Relaxed structures from a DFT study of the C vacancy at the threading edge (a-type) dislocation in SiC (P63mc)

They can include metastable forms and reference structures, such as a clean host or a free molecule. Learned potentials proposed many of the starting structures, and made any amorphous part.

The defect in the perfect supercell (C239Si240, charge +2), relaxed in r2SCAN:
479
Lattice="15.3883 -15.992 0 15.3883 15.992 0 0 0 10.0766" pbc="T T T"
Si 13.85 2.665 -0.001
Si 16.926 2.665 -0.001
Si 12.311 5.329 -0.001
Si 15.388 5.329 -0.001
Si 18.465 5.329 -0.001
C 13.848 -13.343 1.878
C 16.929 -13.342 1.878
C 12.311 -10.667 1.886
C 15.388 -10.664 1.886
C 18.465 -10.667 1.886
C 7.694 -7.996 1.887
C 10.772 -7.998 1.887
C 13.849 -7.997 1.887
C 16.927 -7.997 1.887
C 20.004 -7.998 1.887
C 6.154 -5.33 1.887
C 9.233 -5.331 1.887
C 12.31 -5.331 1.887
C 15.388 -5.331 1.887
C 18.466 -5.331 1.887
C 21.543 -5.331 1.887
C 24.622 -5.33 1.887
C 4.614 -2.664 1.886
C 7.693 -2.665 1.887
C 10.771 -2.665 1.887
C 13.849 -2.665 1.887
C 16.927 -2.665 1.887
C 20.005 -2.665 1.887
C 23.083 -2.665 1.887
C 26.162 -2.664 1.886
C 3.064 0.01 1.878
C 6.15 0.003 1.886
C 9.23 0.001 1.887
C 12.31 0 1.887
C 15.388 0 1.887
C 18.467 0 1.887
C 21.546 0.001 1.887
C 24.626 0.003 1.886
C 27.712 0.01 1.878
C 4.615 2.665 1.886
C 7.694 2.666 1.887
C 10.771 2.666 1.887
C 13.849 2.666 1.887
C 16.927 2.666 1.887
C 20.005 2.666 1.887
C 23.083 2.666 1.887
C 26.161 2.665 1.887
C 6.155 5.33 1.887
C 9.233 5.332 1.887
C 12.311 5.331 1.887
C 15.388 5.331 1.887
C 18.465 5.331 1.887
C 21.543 5.332 1.887
C 24.621 5.33 1.887
C 7.694 7.996 1.887
C 10.773 7.998 1.887
C 13.85 7.997 1.887
C 16.927 7.997 1.887
C 20.003 7.998 1.887
C 12.315 10.665 1.886
C 15.388 10.663 1.887
C 18.461 10.665 1.886
C 13.864 13.333 1.878
C 16.912 13.334 1.878
Si 13.849 -11.528 2.524
Si 16.927 -11.528 2.524
Si 9.232 -8.883 2.519
Si 12.31 -8.879 2.519
Si 15.388 -8.874 2.519
Si 18.466 -8.879 2.519
Si 21.544 -8.883 2.519
Si 7.697 -6.22 2.519
Si 10.773 -6.218 2.519
Si 13.849 -6.215 2.519
Si 16.927 -6.215 2.519
Si 20.003 -6.218 2.519
Si 23.079 -6.22 2.519
Si 6.164 -3.558 2.519
Si 9.237 -3.554 2.519
Si 12.312 -3.552 2.519
Si 15.388 -3.552 2.519
Si 18.464 -3.552 2.519
Si 21.539 -3.554 2.519
Si 24.612 -3.558 2.519
Si 4.634 -0.898 2.524
Si 7.699 -0.89 2.519
Si 10.774 -0.889 2.519
Si 13.85 -0.888 2.519
Si 16.926 -0.888 2.519
Si 20.002 -0.889 2.519
Si 23.077 -0.89 2.519
Si 26.141 -0.898 2.525
Si 3.093 1.786 2.525
Si 6.162 1.78 2.52
Si 9.236 1.777 2.519
Si 12.312 1.777 2.519
Si 15.388 1.776 2.519
Si 18.464 1.777 2.519
Si 21.54 1.777 2.519
Si 24.614 1.78 2.52
Si 27.684 1.786 2.525
Si 4.622 4.447 2.52
Si 7.697 4.444 2.519
Si 10.773 4.442 2.519
Si 13.85 4.44 2.519
Si 16.927 4.441 2.519
Si 20.003 4.442 2.519
Si 23.079 4.444 2.519
Si 26.154 4.446 2.52
Si 9.233 7.108 2.519
Si 12.31 7.105 2.519
Si 15.388 7.104 2.519
Si 18.466 7.105 2.519
Si 21.543 7.108 2.519
Si 10.767 9.77 2.52
Si 13.849 9.766 2.52
Si 16.928 9.766 2.52
Si 20.009 9.77 2.52
Si 12.292 12.428 2.525
Si 15.388 12.421 2.525
Si 18.483 12.428 2.524
Si 15.389 -14.101 2.557
Si 1.634 -0.943 2.555
Si 29.14 -0.945 2.557
C 15.388 -14.22 4.409
C 13.849 -11.551 4.413
C 16.927 -11.551 4.413
C 9.232 -8.884 4.413
C 12.311 -8.885 4.413
C 15.388 -8.885 4.413
C 18.465 -8.885 4.413
C 21.544 -8.884 4.413
C 7.693 -6.218 4.413
C 10.772 -6.219 4.413
C 13.849 -6.219 4.413
C 16.927 -6.219 4.413
C 20.005 -6.219 4.413
C 23.083 -6.218 4.413
C 6.154 -3.553 4.413
C 9.232 -3.554 4.413
C 12.31 -3.554 4.413
C 15.388 -3.554 4.413
C 18.466 -3.554 4.413
C 21.544 -3.554 4.413
C 24.622 -3.553 4.413
C 1.534 -0.886 4.408
C 4.615 -0.887 4.413
C 7.693 -0.888 4.413
C 10.771 -0.888 4.413
C 13.849 -0.889 4.413
C 16.927 -0.888 4.413
C 20.005 -0.888 4.413
C 23.083 -0.888 4.413
C 26.161 -0.887 4.413
C 29.242 -0.886 4.409
C 3.081 1.779 4.413
C 6.156 1.778 4.413
C 9.233 1.777 4.413
C 12.311 1.777 4.413
C 15.388 1.777 4.413
C 18.466 1.777 4.413
C 21.543 1.777 4.413
C 24.62 1.778 4.413
C 27.696 1.779 4.413
C 4.617 4.443 4.413
C 7.695 4.443 4.413
C 10.772 4.442 4.413
C 13.849 4.442 4.413
C 16.927 4.442 4.413
C 20.004 4.442 4.413
C 23.082 4.443 4.413
C 26.159 4.443 4.413
C 9.233 7.108 4.413
C 12.311 7.108 4.413
C 15.388 7.107 4.413
C 18.466 7.108 4.413
C 21.543 7.108 4.413
C 10.772 9.774 4.413
C 13.849 9.772 4.413
C 16.927 9.772 4.413
C 20.004 9.774 4.413
C 12.312 12.44 4.413
C 15.388 12.435 4.413
C 18.464 12.44 4.413
Si 13.831 -13.316 5.039
Si 16.946 -13.316 5.039
Si 12.303 -10.654 5.038
Si 15.388 -10.653 5.04
Si 18.473 -10.654 5.038
Si 7.692 -7.995 5.037
Si 10.769 -7.993 5.037
Si 13.848 -7.991 5.037
Si 16.928 -7.991 5.037
Si 20.007 -7.993 5.037
Si 6.157 -5.333 5.037
Si 9.234 -5.33 5.037
Si 12.31 -5.329 5.037
Si 15.388 -5.328 5.037
Si 18.466 -5.329 5.037
Si 21.543 -5.33 5.037
Si 24.619 -5.333 5.038
Si 4.623 -2.669 5.04
Si 7.698 -2.666 5.037
Si 10.774 -2.665 5.037
Si 13.85 -2.664 5.037
Si 16.926 -2.664 5.037
Si 20.003 -2.665 5.037
Si 23.078 -2.666 5.037
Si 26.153 -2.669 5.04
Si 0 0 5.033
Si 3.096 0.011 5.039
Si 6.165 0.003 5.038
Si 9.237 0.001 5.037
Si 12.312 0 5.037
Si 15.388 0 5.037
Si 18.464 0 5.037
Si 21.539 0.001 5.037
Si 24.611 0.003 5.038
Si 27.681 0.011 5.039
Si 4.63 2.673 5.039
Si 7.701 2.668 5.037
Si 10.775 2.665 5.037
Si 13.85 2.664 5.037
Si 16.926 2.664 5.037
Si 20.001 2.665 5.037
Si 23.075 2.668 5.038
Si 26.146 2.673 5.039
Si 6.161 5.335 5.037
Si 9.236 5.331 5.037
Si 12.312 5.328 5.037
Si 15.388 5.327 5.037
Si 18.465 5.328 5.037
Si 21.54 5.331 5.037
Si 24.615 5.335 5.038
Si 7.695 7.997 5.037
Si 10.772 7.993 5.037
Si 13.849 7.989 5.038
Si 16.927 7.989 5.038
Si 20.004 7.993 5.037
Si 15.388 10.646 5.039
Si 12.309 10.652 5.038
Si 18.468 10.652 5.038
Si 13.85 13.306 5.04
Si 16.926 13.306 5.039
C 13.851 -13.327 6.926
C 16.926 -13.327 6.926
C 12.311 -10.661 6.926
C 15.388 -10.66 6.925
C 18.465 -10.661 6.926
C 7.694 -7.996 6.926
C 10.772 -7.996 6.926
C 13.849 -7.996 6.925
C 16.927 -7.996 6.925
C 20.004 -7.996 6.925
C 6.155 -5.33 6.926
C 9.233 -5.331 6.925
C 12.31 -5.33 6.925
C 15.388 -5.33 6.925
C 18.466 -5.33 6.925
C 21.543 -5.331 6.926
C 24.621 -5.33 6.926
C 4.617 -2.665 6.925
C 7.694 -2.665 6.925
C 10.772 -2.665 6.925
C 13.849 -2.665 6.925
C 16.927 -2.665 6.926
C 20.004 -2.665 6.925
C 23.082 -2.665 6.926
C 26.159 -2.665 6.925
C 0 0 6.919
C 3.076 -0.001 6.926
C 6.155 0 6.926
C 9.233 0 6.926
C 12.31 0 6.926
C 15.388 0 6.926
C 18.466 0 6.926
C 21.544 0 6.926
C 24.621 0 6.926
C 27.7 -0.001 6.926
C 4.617 2.666 6.926
C 7.694 2.666 6.926
C 10.772 2.665 6.926
C 13.849 2.665 6.926
C 16.927 2.665 6.926
C 20.004 2.666 6.926
C 23.082 2.666 6.926
C 26.159 2.666 6.926
C 6.155 5.331 6.926
C 9.233 5.331 6.926
C 12.311 5.331 6.926
C 15.388 5.331 6.926
C 18.466 5.331 6.926
C 21.543 5.331 6.926
C 24.621 5.331 6.926
C 7.694 7.996 6.926
C 10.772 7.997 6.926
C 13.849 7.996 6.926
C 16.927 7.996 6.926
C 20.005 7.997 6.926
C 12.31 10.662 6.926
C 15.388 10.661 6.926
C 18.466 10.662 6.926
C 13.849 13.328 6.926
C 16.927 13.328 6.926
Si 1.546 0.893 7.534
Si 29.23 0.893 7.534
Si 15.388 14.207 7.534
Si 12.302 -12.431 7.555
Si 15.388 -12.427 7.552
Si 18.475 -12.431 7.555
Si 10.768 -9.769 7.557
Si 13.847 -9.766 7.556
Si 16.929 -9.766 7.556
Si 20.009 -9.769 7.557
Si 9.232 -7.106 7.557
Si 12.309 -7.104 7.557
Si 15.388 -7.103 7.557
Si 18.467 -7.104 7.557
Si 21.544 -7.106 7.557
Si 4.62 -4.447 7.556
Si 7.697 -4.443 7.557
Si 10.773 -4.441 7.557
Si 13.85 -4.44 7.557
Si 16.927 -4.44 7.557
Si 20.003 -4.441 7.557
Si 23.079 -4.443 7.557
Si 26.156 -4.447 7.556
Si 3.087 -1.782 7.552
Si 6.162 -1.778 7.556
Si 9.237 -1.777 7.557
Si 12.312 -1.776 7.557
Si 15.388 -1.776 7.557
Si 18.464 -1.776 7.557
Si 21.54 -1.777 7.557
Si 24.614 -1.778 7.556
Si 27.69 -1.782 7.552
Si 4.627 0.893 7.555
Si 7.7 0.89 7.557
Si 10.774 0.889 7.557
Si 13.85 0.888 7.557
Si 16.926 0.888 7.557
Si 20.002 0.889 7.557
Si 23.076 0.89 7.557
Si 26.149 0.893 7.555
Si 6.162 3.558 7.557
Si 9.237 3.555 7.557
Si 12.312 3.553 7.557
Si 15.388 3.552 7.557
Si 18.464 3.553 7.557
Si 21.539 3.555 7.557
Si 24.614 3.558 7.557
Si 7.697 6.22 7.557
Si 10.773 6.218 7.557
Si 13.85 6.215 7.557
Si 16.927 6.215 7.557
Si 20.003 6.218 7.557
Si 23.079 6.22 7.557
Si 9.232 8.883 7.557
Si 12.31 8.879 7.557
Si 15.388 8.877 7.557
Si 18.466 8.879 7.557
Si 21.544 8.883 7.557
Si 13.848 11.539 7.555
Si 16.929 11.539 7.555
C 15.388 -12.437 9.449
C 3.078 -1.777 9.449
C 27.698 -1.777 9.449
C 12.312 -12.44 9.451
C 18.464 -12.44 9.45
C 10.772 -9.774 9.451
C 13.849 -9.773 9.451
C 16.927 -9.773 9.451
C 20.004 -9.774 9.451
C 9.233 -7.108 9.451
C 12.31 -7.108 9.451
C 15.388 -7.107 9.451
C 18.466 -7.108 9.451
C 21.543 -7.108 9.451
C 4.616 -4.442 9.451
C 7.694 -4.442 9.451
C 10.772 -4.442 9.451
C 13.849 -4.442 9.451
C 16.927 -4.442 9.451
C 20.005 -4.442 9.451
C 23.082 -4.442 9.451
C 26.16 -4.442 9.451
C 6.155 -1.777 9.451
C 9.233 -1.777 9.451
C 12.31 -1.776 9.451
C 15.388 -1.777 9.451
C 18.466 -1.777 9.451
C 21.544 -1.777 9.451
C 24.621 -1.777 9.451
C 1.542 0.891 9.461
C 4.614 0.889 9.45
C 7.693 0.889 9.451
C 10.771 0.889 9.451
C 13.849 0.889 9.451
C 16.927 0.889 9.451
C 20.005 0.889 9.451
C 23.084 0.889 9.451
C 26.163 0.888 9.45
C 29.234 0.891 9.461
C 6.154 3.553 9.451
C 9.232 3.554 9.451
C 12.31 3.554 9.451
C 15.388 3.554 9.451
C 18.466 3.554 9.451
C 21.544 3.554 9.452
C 24.622 3.553 9.452
C 7.694 6.219 9.451
C 10.772 6.22 9.451
C 13.849 6.22 9.452
C 16.927 6.22 9.452
C 20.004 6.22 9.451
C 23.083 6.219 9.451
C 9.233 8.885 9.451
C 12.311 8.886 9.451
C 15.388 8.886 9.452
C 18.465 8.886 9.451
C 21.544 8.885 9.451
C 13.85 11.552 9.451
C 16.926 11.552 9.451
C 15.388 14.211 9.461
Si 0 0 9.913
Si 13.849 -13.309 10.063
Si 16.928 -13.309 10.063
Si 12.309 -10.655 10.072
Si 18.467 -10.655 10.072
Si 15.388 -10.649 10.071
Si 7.695 -7.996 10.075
Si 10.772 -7.993 10.075
Si 13.849 -7.989 10.074
Si 16.927 -7.99 10.074
Si 20.004 -7.993 10.075
Si 6.16 -5.333 10.074
Si 9.236 -5.331 10.075
Si 12.311 -5.328 10.075
Si 15.388 -5.327 10.075
Si 18.465 -5.328 10.075
Si 21.54 -5.331 10.075
Si 24.616 -5.334 10.075
Si 4.627 -2.671 10.071
Si 7.7 -2.667 10.074
Si 10.774 -2.665 10.075
Si 13.85 -2.664 10.075
Si 16.926 -2.664 10.075
Si 20.002 -2.665 10.075
Si 23.076 -2.667 10.074
Si 26.149 -2.671 10.071
Si 3.093 -0.008 10.063
Si 6.162 -0.001 10.072
Si 9.236 0 10.075
Si 12.312 0 10.075
Si 15.388 0 10.075
Si 18.464 0 10.075
Si 21.54 0 10.075
Si 24.614 -0.001 10.072
Si 27.683 -0.008 10.063
Si 4.622 2.669 10.074
Si 7.698 2.666 10.075
Si 10.773 2.665 10.075
Si 20.003 2.665 10.075
Si 23.078 2.666 10.075
Si 26.154 2.669 10.074
Si 6.157 5.333 10.075
Si 9.234 5.331 10.075
Si 21.542 5.331 10.075
Si 24.619 5.333 10.075
Si 7.693 7.996 10.075
Si 10.77 7.994 10.075
Si 13.849 7.992 10.075
Si 16.928 7.992 10.075
Si 20.006 7.994 10.075
Si 12.306 10.657 10.072
Si 15.388 10.655 10.074
Si 18.471 10.657 10.072
Si 13.834 13.317 10.063
Si 16.942 13.317 10.063

The defect in the perfect supercell (C239Si240, charge +2), relaxed in r2SCAN:
479
Lattice="15.3883 -15.992 0 15.3883 15.992 0 0 0 10.0766" pbc="T T T"
Si 13.832 -13.316 0.008
Si 16.927 -13.211 0.035
Si 12.304 -10.656 0
Si 15.388 -10.639 0.004
Si 18.466 -10.639 0.004
Si 7.694 -7.996 -0.001
Si 10.77 -7.994 -0.001
Si 13.849 -7.99 -0.001
Si 16.927 -7.986 -0.001
Si 20.005 -7.99 -0.001
Si 6.159 -5.333 0
Si 9.236 -5.332 -0.001
Si 12.312 -5.329 -0.001
Si 15.388 -5.326 -0.001
Si 18.466 -5.326 -0.001
Si 4.635 -2.676 0.004
Si 7.703 -2.67 -0.001
Si 10.776 -2.666 -0.001
Si 13.851 -2.664 -0.001
Si 16.927 -2.663 -0.001
Si 20.003 -2.664 -0.001
Si 26.151 -2.67 -0.001
Si 3.178 -0.057 0.036
Si 30.676 -0.057 0.036
Si 6.175 -0.01 0.004
Si 9.239 -0.002 0
Si 12.313 0 -0.001
Si 15.389 0 -0.001
Si 18.465 0 -0.001
Si 21.541 0 -0.001
Si 24.615 -0.002 -0.001
Si 27.679 -0.01 0.004
Si 4.634 2.676 0.008
Si 7.702 2.669 0
Si 10.775 2.666 -0.001
Si 13.851 2.665 -0.001
Si 16.927 2.665 -0.001
Si 20.003 2.665 -0.001
Si 23.079 2.666 -0.001
Si 26.152 2.669 0
Si 6.162 5.336 0
Si 12.312 5.33 -0.001
Si 15.389 5.329 -0.001
Si 18.465 5.329 -0.001
Si 21.542 5.33 -0.001
Si 7.695 7.998 -0.001
Si 13.849 7.993 -0.001
Si 16.927 7.992 -0.001
Si 20.005 7.993 -0.001
Si 12.306 10.659 -0.001
Si 15.387 10.654 0
Si 18.467 10.654 0
Si 13.831 13.316 0.004
Si 16.927 13.307 0.008
C 13.847 -13.325 1.888
C 16.927 -13.342 1.883
C 12.309 -10.66 1.887
C 15.388 -10.663 1.888
C 18.466 -10.663 1.888
C 7.693 -7.995 1.887
C 10.771 -7.995 1.887
C 13.849 -7.997 1.887
C 16.927 -7.997 1.887
C 20.005 -7.997 1.887
C 6.154 -5.33 1.887
C 9.232 -5.33 1.887
C 12.31 -5.331 1.887
C 15.388 -5.331 1.888
C 18.466 -5.331 1.887
C 21.544 -5.331 1.887
C 24.622 -5.33 1.887
C 4.614 -2.664 1.888
C 7.693 -2.665 1.887
C 10.771 -2.665 1.887
C 13.849 -2.665 1.888
C 16.927 -2.665 1.888
C 20.005 -2.665 1.887
C 23.083 -2.665 1.887
C 26.161 -2.665 1.887
C 0.013 0.008 1.883
C 3.064 0.008 1.883
C 6.154 0.002 1.888
C 9.232 0.001 1.887
C 12.31 0 1.887
C 15.388 0 1.888
C 18.466 0 1.887
C 21.544 0 1.887
C 24.622 0.001 1.887
C 27.701 0.002 1.888
C 4.619 2.667 1.888
C 7.695 2.666 1.887
C 10.772 2.666 1.887
C 13.85 2.665 1.887
C 16.927 2.665 1.887
C 20.005 2.665 1.887
C 23.082 2.666 1.887
C 26.159 2.666 1.887
C 6.157 5.332 1.887
C 9.234 5.332 1.887
C 12.311 5.331 1.887
C 15.388 5.331 1.887
C 18.466 5.33 1.887
C 21.543 5.331 1.887
C 24.62 5.332 1.887
C 7.695 7.997 1.887
C 10.773 7.997 1.887
C 13.85 7.996 1.887
C 16.927 7.996 1.887
C 20.004 7.996 1.887
C 12.312 10.662 1.887
C 15.389 10.661 1.887
C 18.466 10.661 1.887
C 13.852 13.328 1.887
C 16.927 13.324 1.888
Si 15.373 -14.206 2.52
Si 13.841 -11.541 2.521
Si 16.927 -11.528 2.52
Si 9.231 -8.883 2.519
Si 12.307 -8.879 2.519
Si 15.387 -8.874 2.52
Si 18.468 -8.874 2.52
Si 21.547 -8.879 2.519
Si 7.696 -6.221 2.519
Si 10.772 -6.218 2.519
Si 13.849 -6.215 2.519
Si 16.927 -6.213 2.519
Si 20.005 -6.215 2.519
Si 23.082 -6.218 2.519
Si 6.163 -3.56 2.52
Si 9.237 -3.555 2.519
Si 12.312 -3.553 2.519
Si 15.389 -3.551 2.519
Si 18.465 -3.551 2.519
Si 21.542 -3.553 2.519
Si 24.617 -3.555 2.519
Si 1.539 -0.905 2.52
Si 4.635 -0.899 2.52
Si 7.704 -0.891 2.52
Si 10.776 -0.889 2.519
Si 13.851 -0.888 2.519
Si 16.927 -0.888 2.519
Si 20.003 -0.888 2.519
Si 23.078 -0.889 2.519
Si 26.15 -0.891 2.52
Si 29.219 -0.899 2.52
Si 3.093 1.786 2.52
Si 6.167 1.78 2.521
Si 9.239 1.778 2.519
Si 12.314 1.777 2.519
Si 15.389 1.776 2.519
Si 18.465 1.776 2.519
Si 21.541 1.777 2.519
Si 24.615 1.778 2.519
Si 27.687 1.781 2.521
Si 7.7 4.446 2.519
Si 10.775 4.443 2.519
Si 13.851 4.441 2.519
Si 16.927 4.44 2.519
Si 20.003 4.441 2.519
Si 23.079 4.443 2.519
Si 26.154 4.446 2.519
Si 4.625 4.451 2.521
Si 9.235 7.109 2.519
Si 12.311 7.106 2.519
Si 15.388 7.104 2.519
Si 18.466 7.104 2.519
Si 21.543 7.106 2.519
Si 10.77 9.771 2.519
Si 13.848 9.768 2.519
Si 16.927 9.766 2.519
Si 20.007 9.767 2.519
Si 12.303 12.432 2.52
Si 15.385 12.427 2.521
Si 18.469 12.427 2.521
C 15.388 -14.214 4.411
C 16.927 -11.553 4.415
C 13.848 -11.549 4.413
C 9.232 -8.884 4.413
C 12.31 -8.884 4.413
C 15.388 -8.885 4.413
C 18.466 -8.885 4.413
C 21.544 -8.884 4.413
C 7.693 -6.218 4.413
C 10.771 -6.218 4.413
C 13.849 -6.219 4.413
C 16.927 -6.22 4.413
C 20.005 -6.219 4.413
C 23.083 -6.218 4.413
C 6.154 -3.552 4.413
C 9.232 -3.553 4.413
C 12.31 -3.554 4.413
C 15.388 -3.554 4.413
C 18.466 -3.554 4.413
C 21.544 -3.554 4.413
C 24.622 -3.553 4.413
C 1.539 -0.888 4.411
C 4.613 -0.886 4.415
C 7.693 -0.888 4.413
C 10.771 -0.888 4.413
C 13.849 -0.889 4.413
C 16.927 -0.889 4.413
C 20.005 -0.889 4.413
C 23.083 -0.888 4.413
C 26.161 -0.888 4.413
C 29.241 -0.886 4.415
C 3.078 1.778 4.411
C 6.156 1.778 4.413
C 9.233 1.777 4.413
C 12.311 1.777 4.413
C 15.388 1.777 4.413
C 18.466 1.777 4.413
C 21.543 1.777 4.413
C 24.621 1.777 4.413
C 27.698 1.778 4.413
C 4.618 4.443 4.413
C 7.695 4.443 4.413
C 10.772 4.443 4.413
C 13.85 4.442 4.413
C 16.927 4.442 4.413
C 20.004 4.442 4.413
C 23.082 4.443 4.413
C 26.159 4.443 4.413
C 9.234 7.108 4.413
C 12.311 7.108 4.413
C 15.388 7.107 4.413
C 18.466 7.107 4.413
C 21.543 7.108 4.413
C 10.773 9.774 4.413
C 13.85 9.773 4.413
C 16.927 9.772 4.413
C 20.005 9.773 4.413
C 12.312 12.44 4.413
C 15.389 12.438 4.413
C 18.466 12.437 4.413
Si 13.838 -13.319 5.032
Si 16.927 -13.325 5.018
Si 12.303 -10.656 5.036
Si 15.381 -10.654 5.035
Si 18.473 -10.654 5.035
Si 7.692 -7.997 5.037
Si 10.768 -7.993 5.037
Si 13.846 -7.992 5.037
Si 16.927 -7.991 5.037
Si 20.008 -7.992 5.037
Si 6.156 -5.335 5.037
Si 9.233 -5.331 5.037
Si 12.31 -5.329 5.037
Si 15.388 -5.328 5.037
Si 18.466 -5.328 5.037
Si 21.544 -5.329 5.037
Si 24.621 -5.331 5.037
Si 4.618 -2.674 5.035
Si 7.698 -2.667 5.037
Si 10.774 -2.665 5.037
Si 13.85 -2.664 5.037
Si 16.927 -2.664 5.037
Si 20.004 -2.664 5.037
Si 23.08 -2.665 5.037
Si 26.156 -2.667 5.037
Si -0.001 0 5.018
Si 3.078 0 5.018
Si 6.165 0.003 5.035
Si 9.238 0.001 5.037
Si 12.313 0.001 5.037
Si 15.389 0 5.037
Si 18.465 0 5.037
Si 21.541 0.001 5.037
Si 24.616 0.001 5.037
Si 27.689 0.003 5.035
Si 4.628 2.672 5.032
Si 7.703 2.669 5.036
Si 10.777 2.666 5.037
Si 13.851 2.665 5.037
Si 16.927 2.664 5.037
Si 20.003 2.665 5.037
Si 23.078 2.666 5.037
Si 26.151 2.669 5.036
Si 6.163 5.336 5.036
Si 9.238 5.333 5.037
Si 12.313 5.33 5.037
Si 15.389 5.328 5.037
Si 18.465 5.328 5.037
Si 21.541 5.33 5.037
Si 24.616 5.333 5.037
Si 7.698 7.999 5.037
Si 10.774 7.995 5.037
Si 13.85 7.992 5.037
Si 16.927 7.99 5.037
Si 20.004 7.992 5.037
Si 12.31 10.657 5.037
Si 15.388 10.652 5.036
Si 18.466 10.652 5.036
Si 13.847 13.318 5.035
Si 16.927 13.314 5.032
C 13.848 -13.325 6.924
C 16.927 -13.323 6.94
C 12.31 -10.661 6.925
C 15.389 -10.663 6.925
C 18.465 -10.662 6.925
C 7.693 -7.995 6.926
C 10.771 -7.995 6.926
C 13.85 -7.997 6.926
C 16.927 -7.997 6.926
C 20.005 -7.996 6.926
C 6.154 -5.329 6.926
C 9.232 -5.33 6.926
C 12.31 -5.331 6.926
C 15.388 -5.331 6.926
C 18.466 -5.331 6.926
C 21.544 -5.331 6.926
C 24.622 -5.33 6.926
C 4.615 -2.663 6.925
C 7.693 -2.664 6.926
C 10.771 -2.665 6.926
C 13.849 -2.666 6.926
C 16.927 -2.666 6.926
C 20.005 -2.666 6.926
C 23.083 -2.665 6.926
C 26.161 -2.664 6.926
C 3.08 -0.001 6.94
C 6.154 0.001 6.925
C 9.232 0 6.926
C 12.31 0 6.926
C 15.388 0 6.926
C 18.466 0 6.926
C 21.544 0 6.926
C 24.622 0 6.926
C 27.701 0.001 6.925
C 4.618 2.667 6.924
C 7.695 2.666 6.925
C 10.772 2.666 6.926
C 13.849 2.665 6.926
C 16.927 2.665 6.926
C 20.005 2.665 6.926
C 23.082 2.666 6.926
C 26.159 2.666 6.925
C 6.156 5.331 6.925
C 9.234 5.331 6.926
C 12.311 5.331 6.926
C 15.388 5.33 6.926
C 18.466 5.33 6.926
C 21.543 5.331 6.926
C 24.62 5.331 6.926
C 7.695 7.997 6.925
C 10.772 7.997 6.926
C 13.85 7.996 6.926
C 16.927 7.996 6.926
C 20.005 7.996 6.926
C 12.311 10.663 6.926
C 15.388 10.661 6.925
C 18.466 10.661 6.925
C 13.85 13.329 6.925
C 16.927 13.326 6.924
C 15.386 15.991 6.94
Si 1.539 0.889 7.43
Si 15.373 -12.428 7.546
Si 18.481 -12.428 7.546
Si 3.079 -1.794 7.546
Si 4.633 0.897 7.546
Si 29.222 0.897 7.546
Si 15.387 14.198 7.546
Si 12.299 -12.432 7.554
Si 10.766 -9.769 7.556
Si 13.844 -9.767 7.554
Si 16.927 -9.766 7.553
Si 20.01 -9.767 7.554
Si 9.231 -7.107 7.557
Si 12.308 -7.105 7.556
Si 15.387 -7.103 7.556
Si 18.467 -7.103 7.556
Si 21.546 -7.105 7.556
Si 4.618 -4.449 7.554
Si 7.696 -4.444 7.556
Si 10.773 -4.442 7.557
Si 13.849 -4.44 7.557
Si 16.927 -4.44 7.557
Si 20.005 -4.44 7.557
Si 23.081 -4.442 7.557
Si 26.158 -4.444 7.556
Si 6.161 -1.78 7.553
Si 9.237 -1.777 7.556
Si 12.312 -1.776 7.557
Si 15.389 -1.776 7.557
Si 18.465 -1.776 7.557
Si 21.542 -1.776 7.557
Si 24.617 -1.777 7.556
Si 27.693 -1.78 7.553
Si 7.702 0.891 7.554
Si 10.776 0.889 7.557
Si 13.851 0.889 7.557
Si 16.927 0.888 7.557
Si 20.003 0.889 7.557
Si 23.078 0.889 7.556
Si 26.152 0.891 7.554
Si 6.166 3.56 7.554
Si 9.239 3.556 7.556
Si 12.314 3.554 7.557
Si 15.389 3.553 7.557
Si 18.465 3.552 7.557
Si 21.54 3.554 7.557
Si 24.615 3.556 7.556
Si 7.7 6.223 7.556
Si 10.775 6.22 7.557
Si 13.851 6.217 7.557
Si 16.927 6.216 7.557
Si 20.003 6.217 7.557
Si 23.079 6.22 7.557
Si 9.235 8.885 7.557
Si 12.311 8.882 7.556
Si 15.388 8.878 7.556
Si 18.466 8.878 7.556
Si 21.543 8.882 7.556
Si 13.848 11.543 7.554
Si 16.927 11.538 7.554
C 15.385 -12.453 9.443
C 18.47 -12.453 9.443
C 13.85 -9.778 9.45
C 20.004 -9.778 9.45
C 4.612 -4.438 9.45
C 3.062 -1.772 9.443
C 4.605 0.9 9.443
C 7.689 0.891 9.45
C 26.165 0.891 9.45
C 29.249 0.9 9.443
C 13.854 11.554 9.45
C 15.403 14.22 9.443
C 12.311 -12.438 9.45
C 10.771 -9.773 9.451
C 16.927 -9.775 9.45
C 9.232 -7.107 9.451
C 12.311 -7.11 9.451
C 15.388 -7.108 9.451
C 18.466 -7.108 9.451
C 21.543 -7.109 9.451
C 7.693 -4.441 9.451
C 10.771 -4.443 9.451
C 13.849 -4.443 9.451
C 16.927 -4.443 9.451
C 20.005 -4.443 9.451
C 23.082 -4.443 9.451
C 26.161 -4.441 9.451
C 6.153 -1.775 9.45
C 9.232 -1.776 9.451
C 12.31 -1.777 9.451
C 15.388 -1.777 9.451
C 18.466 -1.777 9.451
C 21.544 -1.777 9.451
C 24.622 -1.776 9.451
C 27.701 -1.775 9.45
C 10.77 0.889 9.451
C 13.848 0.889 9.451
C 16.927 0.888 9.452
C 20.006 0.889 9.451
C 23.085 0.889 9.451
C 6.155 3.554 9.45
C 9.233 3.554 9.451
C 12.31 3.554 9.451
C 15.388 3.554 9.451
C 18.466 3.554 9.451
C 21.544 3.554 9.451
C 24.621 3.555 9.451
C 7.694 6.219 9.451
C 10.773 6.22 9.451
C 13.85 6.22 9.451
C 16.927 6.219 9.451
C 20.004 6.22 9.451
C 23.082 6.22 9.451
C 9.233 8.885 9.451
C 12.312 8.887 9.451
C 15.389 8.885 9.451
C 18.465 8.885 9.451
C 21.542 8.887 9.451
C 16.927 11.551 9.45
Si 21.542 -5.329 10.075
Si 24.619 -5.332 10.075
Si 23.078 -2.666 10.075
Si 9.236 5.333 10.075
Si 24.618 5.333 10.075
Si 10.772 7.996 10.075
